Relaxed structures from a DFT study of these cases:
- a C dangling bond (backed by three Si) with added H near the interface of SiO2 on the polar faces of 4H-SiC (model 3)
- a C dangling bond (backed by three Si) near the interface of SiO2 on the polar faces of 4H-SiC (model 3)

They can include metastable forms and reference structures, such as a clean host or a free molecule. Learned potentials proposed many of the starting structures, and made any amorphous part.

A periodic cell (C91H8O62Si119, charge +2), relaxed in r2SCAN:
280
Lattice="11.0972 0 0 -0.4268 11.089 0 -0.2774 0.1456 26.3739" pbc="T T T"
C 4.117 4.509 0.591
C 3.266 7.5 0.577
C 0.026 0.057 0.735
C 8.022 0.795 0.658
C 5.021 1.537 0.681
C 1.957 2.176 0.721
C 10.123 3.016 0.714
C 7.128 3.773 0.663
C 1.15 5.224 0.728
C 6.303 6.718 0.745
C 5.5 9.655 0.664
C 9.29 5.974 0.778
C 0.324 8.18 0.773
C 8.499 8.988 0.798
C 2.41 10.431 0.815
Si 3.714 2.771 1.22
Si 9.75 1.271 1.264
Si 6.731 2.04 1.293
Si 0.707 3.512 1.329
Si 8.834 4.253 1.307
Si 5.842 4.992 1.289
Si 2.86 5.752 1.253
Si 8.015 7.212 1.327
Si 5.002 7.953 1.287
Si 4.189 10.898 1.272
Si -0.118 6.463 1.354
Si 2.014 8.661 1.364
Si 10.211 9.45 1.394
Si 7.161 10.195 1.355
Si 1.594 0.548 1.618
C 9.722 1.281 3.19
C 6.719 2.027 3.187
C 3.714 2.767 3.15
C 0.743 3.502 3.215
C 8.849 4.242 3.204
C 5.852 4.987 3.183
C 2.878 5.739 3.167
C -0.103 6.465 3.238
C 8.01 7.222 3.217
C 5.003 7.948 3.187
C 2.032 8.677 3.248
C 7.159 10.168 3.229
C 4.162 10.896 3.188
C 10.169 9.431 3.271
C 1.606 0.549 3.402
Si 6.293 0.306 3.839
Si 8.428 2.517 3.829
Si 5.43 3.264 3.809
Si 2.453 4.011 3.821
Si 7.566 5.482 3.828
Si 4.577 6.224 3.822
Si 6.714 8.439 3.84
Si 3.338 1.056 3.877
Si 0.297 1.801 3.902
Si 10.554 4.745 3.852
Si 1.602 6.951 3.863
Si 9.714 7.702 3.871
Si 3.737 9.177 3.852
Si 0.756 9.892 3.942
Si 8.867 10.659 3.866
C 6.295 0.298 5.734
C 8.431 2.516 5.728
C 5.436 3.26 5.71
C 2.457 4.006 5.725
C 10.568 4.744 5.745
C 7.573 5.48 5.726
C 4.581 6.221 5.721
C 6.716 8.431 5.736
C 3.734 9.178 5.748
C 3.323 1.05 5.764
C 0.315 1.793 5.78
C 1.606 6.957 5.755
C 9.714 7.699 5.762
C 0.755 9.906 5.813
C 8.863 10.651 5.759
Si 6.719 2.024 6.346
Si 5.862 4.987 6.346
Si 1.607 0.557 6.405
Si 9.708 1.288 6.383
Si 3.737 2.776 6.367
Si 0.755 3.518 6.385
Si 8.86 4.247 6.354
Si 2.885 5.724 6.373
Si -0.098 6.469 6.387
Si 8.003 7.204 6.367
Si 5.01 7.939 6.369
Si 2.039 8.673 6.409
Si 10.139 9.418 6.413
Si 7.151 10.151 6.369
Si 4.167 10.897 6.38
C 6.714 2.023 8.229
C 3.727 2.778 8.249
C 8.866 4.253 8.236
C 5.856 4.991 8.233
C 1.599 0.56 8.297
C 9.71 1.284 8.258
C 0.756 3.519 8.273
C 2.877 5.73 8.263
C -0.096 6.48 8.277
C 8.008 7.207 8.251
C 5.004 7.937 8.258
C 2.03 8.68 8.297
C 10.139 9.424 8.303
C 7.15 10.144 8.257
C 4.157 10.896 8.262
Si 7.152 3.755 8.839
Si 10.986 0.06 8.939
Si 8.004 0.784 8.868
Si 4.999 1.538 8.876
Si 2.037 2.286 8.926
Si 10.143 3.006 8.881
Si 4.149 4.491 8.893
Si 1.178 5.243 8.92
Si 9.296 5.983 8.888
Si 6.304 6.715 8.874
Si 3.303 7.441 8.929
Si 8.439 8.918 8.928
Si 5.44 9.659 8.89
Si 2.454 10.405 8.923
Si 0.327 8.199 8.953
C 7.994 0.774 10.738
C 7.152 3.761 10.7
C 10.975 0.071 10.846
C 4.985 1.541 10.758
C 2.036 2.295 10.831
C 10.14 2.998 10.758
C 4.136 4.496 10.784
C 1.168 5.249 10.816
C 9.31 5.99 10.771
C 6.31 6.721 10.75
C 3.289 7.439 10.835
C 8.448 8.911 10.839
C 5.433 9.655 10.772
C 2.446 10.413 10.814
C 0.328 8.216 10.87
Si 6.71 2.031 11.296
Si 8.867 4.257 11.323
Si 5.862 4.995 11.32
Si 9.654 1.301 11.443
Si 0.728 3.526 11.428
Si 5.011 7.927 11.406
Si 7.141 10.146 11.403
Si 4.16 10.9 11.405
Si 1.595 0.569 11.455
Si 3.75 2.79 11.484
Si 2.861 5.712 11.492
Si -0.097 6.488 11.482
Si 8.011 7.168 11.454
Si 2.039 8.707 11.508
Si 10.138 9.446 11.534
C 6.71 2.005 13.102
C 8.899 4.261 13.14
C 5.851 4.995 13.133
C 1.599 0.599 13.332
C 0.701 3.528 13.301
C 5.021 7.888 13.274
C 7.133 10.116 13.272
C 4.184 10.892 13.282
C 9.605 1.306 13.361
C 2.858 5.685 13.444
C -0.068 6.496 13.396
C 8.022 7.117 13.376
C 2.074 8.733 13.435
C 3.786 2.791 13.456
C 10.148 9.47 13.489
Si 6.313 0.343 13.792
Si 3.351 1.035 13.937
Si 0.229 1.808 13.864
Si 8.27 2.668 13.882
Si 5.639 3.312 13.91
Si 10.502 4.771 13.91
Si 7.526 5.275 13.905
Si 4.624 6.149 13.886
Si 6.729 8.361 13.868
Si 9.707 7.695 14.04
Si 3.846 9.173 13.984
Si 8.766 10.671 14.021
Si 2.378 3.926 14.064
Si 1.645 7.011 14.057
Si 0.799 10.006 14.09
C 7.153 3.742 15.125
O 6.442 0.568 15.401
O 0.078 1.88 15.471
O 10.181 4.827 15.528
O 4.85 5.943 15.489
H 9.693 7.663 15.521
O 6.69 8.257 15.488
O 3.417 0.853 15.554
O 4.219 9.159 15.607
O 8.445 10.684 15.647
O 2.039 3.644 15.686
O 1.781 7.22 15.682
O 1.009 10.256 15.726
H 7.157 3.736 16.211
Si 1.002 2.658 16.546
Si 5.535 8.753 16.519
Si 7.1 11.114 16.477
Si 2.396 0.176 16.618
Si 10.491 4.893 17.12
Si 4.697 6.047 17.093
Si 1.856 6.764 17.242
O 6.286 9.961 17.295
O 1.698 1.456 17.352
O 7.905 1.217 17.472
O -0.008 3.443 17.529
O 0.566 5.895 17.479
O 3.159 5.86 17.488
O 5.184 7.54 17.521
O 5.508 4.867 17.81
O 2.727 10.535 17.823
O 9.302 5.501 18.035
O 1.828 7.857 18.428
Si 7.602 1.679 18.973
O 7.037 3.189 19.019
Si 5.721 4.106 19.221
O 10.503 7.653 19.426
Si 2.583 10.534 19.441
Si 9.617 6.277 19.457
O 4.464 3.174 19.633
O 6.537 0.683 19.698
Si 0.902 8.226 19.722
O 9.001 1.624 19.787
O 1.154 9.835 19.842
O 3.834 9.618 19.928
O 8.172 6.683 20.033
O 3.068 0.94 20.075
O 5.973 5.221 20.361
O 10.419 5.174 20.353
O 5.874 7.875 20.521
Si 3.851 2.182 20.77
Si 6.764 6.558 20.802
Si 4.776 8.94 21.053
O 1.35 7.624 21.171
Si 6.284 0.602 21.311
Si 9.054 1.704 21.393
O 5.035 1.552 21.684
O 2.925 3.048 21.767
O 9.404 3.2 21.849
Si 10.355 4.501 21.82
O 5.58 10.163 21.772
O 10.137 0.675 22.003
O 7.614 1.227 21.998
O 2.796 5.702 22.1
O 3.808 8.137 22.065
Si 2.462 7.279 22.291
O 7.098 6.397 22.387
O 0.69 4.143 22.45
Si 2.291 4.256 22.619
O 9.652 5.584 22.775
O 8.725 9.644 23.247
Si 8.262 6.008 23.425
Si 9.493 11.06 23.426
O 2.004 7.597 23.86
O -0.132 11.003 24.109
O 2.698 4.197 24.212
O 8.664 7.284 24.321
Si 8.049 8.744 24.408
O 9.042 0.832 24.474
O 7.787 4.918 24.5
O 6.442 8.622 24.525
O 5.281 4.144 24.6
O 7.144 2.438 24.657
O 3.943 9.133 24.687
O 5.956 11.114 24.659
O 4.085 6.421 24.76
Si 3.164 7.741 25.027
Si 3.915 4.835 25.085
Si 7.594 0.999 25.169
Si 6.762 3.89 25.174
Si 5.377 9.686 25.172
Si 0.796 0.391 25.547
O 1.376 1.964 25.707
O 8.535 9.445 25.784
O 1.757 10.594 25.789
H 4.753 1.663 25.956
H 9.877 3.187 25.989
H 0.821 5.361 26.002
H 6.045 6.864 26.023
H 0.042 8.335 26.048
H 9.044 6.137 26.062
